Relaxed structures: Cu10Sn3 with Pt on 6 of 20 Cu sites and Al on 2 of 6 Sn sites

The cell and atoms relaxed within their starting symmetry. The learned potential PET-MAD chose the sites of any additives.

The crystal (Al2Cu14Pt6Sn4), relaxed in r2SCAN:
26
Lattice="7.2521 0.0022 -0.0075 -3.6242 6.323 -0.0112 -0.0074 -0.0184 8.0525" pbc="T T T"
Cu -0.013 4.251 0.491
Pt 4.911 0.179 0.617
Pt 1.313 2.127 0.613
Pt 4.652 4.089 0.576
Al 2.345 4.397 1.842
Sn -1.353 6.193 1.839
Al -1.03 2.081 1.857
Cu 3.64 2.132 1.931
Cu 4.793 0.148 3.189
Cu 1.348 2.105 3.198
Cu 4.701 4.044 3.181
Cu -0.001 4.193 3.198
Cu 3.616 6.314 3.451
Cu 3.607 2.079 4.43
Pt -1.057 2.161 4.474
Pt 2.284 4.313 4.458
Pt -1.24 6.106 4.557
Sn 4.995 0.143 5.893
Sn 1.269 1.883 5.898
Cu 0.016 4.178 5.913
Sn 4.615 4.206 5.887
Cu -1.144 6.127 7.23
Cu -1.085 2.215 7.299
Cu 2.239 4.261 7.285
Cu 3.611 2.068 7.375
Cu 0.035 -0.004 7.881
